Relaxed crystal structures

In2Ta3Se6 (P-6m2), relaxed in rev-vdW-DF2:
{"group": "P-6m2", "cell": {"a": 3.464, "c": 23.975}, "sites": [["In", "2g", 0, 0, 0.1805], ["Ta", "1a", 0, 0, 0], ["Ta", "2g", 0, 0, 0.3564], ["Se", "2h", "1/3", "2/3", 0.0699], ["Se", "2h", "1/3", "2/3", 0.286], ["Se", "2h", "1/3", "2/3", 0.4256]]}

TaSe2 (P-3m1), relaxed in rev-vdW-DF2:
{"group": "P-3m1", "cell": {"a": 3.468, "c": 6.277}, "sites": [["Ta", "1a", 0, 0, 0], ["Se", "2d", "1/3", "2/3", 0.2652]]}

TaNbSe6 (Pm), relaxed in rev-vdW-DF2:
{"group": "Pm", "cell": {"a": 5.336, "b": 3.469, "c": 9.323, "beta": 97.89}, "sites": [["Nb", "1a", 0.285, 0, 0.652], ["Ta", "1b", 0.7048, 0.5, 0.3158], ["Se", "1a", 0.7567, 0, 0.5328], ["Se", "1b", 0.2331, 0.5, 0.4344], ["Se", "1a", 0.4203, 0, 0.1541], ["Se", "1b", 0.5687, 0.5, 0.817], ["Se", "1a", 0.9108, 0, 0.153], ["Se", "1b", 0.0813, 0.5, 0.8179]]}

Ta4MoSe10 (P-3m1), relaxed in rev-vdW-DF2:
{"group": "P-3m1", "cell": {"a": 3.429, "c": 31.464}, "sites": [["Mo", "1a", 0, 0, 0], ["Ta", "2c", 0, 0, 0.1975], ["Ta", "2c", 0, 0, 0.3992], ["Se", "2d", "1/3", "2/3", 0.0522], ["Se", "2d", "2/3", "1/3", 0.1439], ["Se", "2d", "2/3", "1/3", 0.251], ["Se", "2d", "1/3", "2/3", 0.3455], ["Se", "2d", "1/3", "2/3", 0.4528]]}

Ta4MoSe10 (P-3m1), relaxed in r2SCAN+rVV10:
{"group": "P-3m1", "cell": {"a": 3.44, "c": 32.069}, "sites": [["Mo", "1a", 0, 0, 0], ["Ta", "2c", 0, 0, 0.1972], ["Ta", "2c", 0, 0, 0.399], ["Se", "2d", "1/3", "2/3", 0.0504], ["Se", "2d", "2/3", "1/3", 0.1451], ["Se", "2d", "2/3", "1/3", 0.2491], ["Se", "2d", "1/3", "2/3", 0.3469], ["Se", "2d", "1/3", "2/3", 0.4511]]}

In2Ta4MoSe10 (P-3m1), relaxed in rev-vdW-DF2:
{"group": "P-3m1", "cell": {"a": 3.434, "c": 36.561}, "sites": [["Mo", "1a", 0, 0, 0], ["In", "2c", 0, 0, 0.1232], ["Ta", "2c", 0, 0, 0.2409], ["Ta", "2c", 0, 0, 0.4135], ["Se", "2d", "1/3", "2/3", 0.0452], ["Se", "2d", "1/3", "2/3", 0.1944], ["Se", "2d", "1/3", "2/3", 0.2865], ["Se", "2d", "2/3", "1/3", 0.3673], ["Se", "2d", "2/3", "1/3", 0.4596]]}

In2Ta4MoSe10 (P-3m1), relaxed in rev-vdW-DF2:
{"group": "P-3m1", "cell": {"a": 3.421, "c": 37.875}, "sites": [["Mo", "1a", 0, 0, 0], ["In", "2d", "1/3", "2/3", 0.1271], ["Ta", "2c", 0, 0, 0.2494], ["Ta", "2c", 0, 0, 0.4164], ["Se", "2d", "1/3", "2/3", 0.0436], ["Se", "2d", "1/3", "2/3", 0.2049], ["Se", "2d", "1/3", "2/3", 0.2936], ["Se", "2d", "2/3", "1/3", 0.3718], ["Se", "2d", "2/3", "1/3", 0.461]]}

In4Ta4MoSe10 (P-3m1), relaxed in rev-vdW-DF2:
{"group": "P-3m1", "cell": {"a": 3.409, "c": 44.07}, "sites": [["Mo", "1a", 0, 0, 0], ["In", "2d", "1/3", "2/3", 0.1092], ["In", "2d", "1/3", "2/3", 0.3215], ["Ta", "2c", 0, 0, 0.2145], ["Ta", "2c", 0, 0, 0.4283], ["Se", "2d", "1/3", "2/3", 0.0376], ["Se", "2d", "1/3", "2/3", 0.1762], ["Se", "2d", "1/3", "2/3", 0.2527], ["Se", "2d", "1/3", "2/3", 0.3899], ["Se", "2d", "1/3", "2/3", 0.4665]]}

In4Ta4MoSe10 (R3m), relaxed in rev-vdW-DF2:
{"group": "R3m", "cell": {"a": 3.403, "c": 132.179}, "sites": [["Mo", "3a", 0, 0, 0.9651], ["Ta", "3a", 0, 0, 0.6795], ["Ta", "3a", 0, 0, 0.7507], ["Ta", "3a", 0, 0, 0.8218], ["Ta", "3a", 0, 0, 0.893], ["In", "3a", 0, 0, 0.0484], ["In", "3a", 0, 0, 0.1196], ["In", "3a", 0, 0, 0.1907], ["In", "3a", 0, 0, 0.2612], ["Se", "3a", 0, 0, 0.0001], ["Se", "3a", 0, 0, 0.0256], ["Se", "3a", 0, 0, 0.0712], ["Se", "3a", 0, 0, 0.0968], ["Se", "3a", 0, 0, 0.1424], ["Se", "3a", 0, 0, 0.1679], ["Se", "3a", 0, 0, 0.2136], ["Se", "3a", 0, 0, 0.2391], ["Se", "3a", 0, 0, 0.2861], ["Se", "3a", 0, 0, 0.311]]}

In4Ta4MoSe10 (Amm2), relaxed in rev-vdW-DF2:
{"group": "Amm2", "cell": {"a": 8.503, "b": 3.435, "c": 29.745}, "sites": [["Mo", "2a", 0, 0, -0.0013], ["Ta", "2a", 0, 0, 0.1993], ["Ta", "2a", 0, 0, 0.4019], ["Ta", "2a", 0, 0, 0.5987], ["Ta", "2a", 0, 0, 0.7998], ["In", "2b", 0.5, 0, 0.2012], ["In", "2b", 0.5, 0, 0.4114], ["In", "2b", 0.5, 0, 0.594], ["In", "2b", 0.5, 0, 0.8064], ["Se", "4c", 0.1957, 0, 0.0641], ["Se", "4c", 0.1985, 0, 0.2664], ["Se", "4c", 0.1967, 0, 0.4679], ["Se", "4c", 0.1986, 0, 0.6655], ["Se", "4c", 0.1966, 0, 0.8674]]}
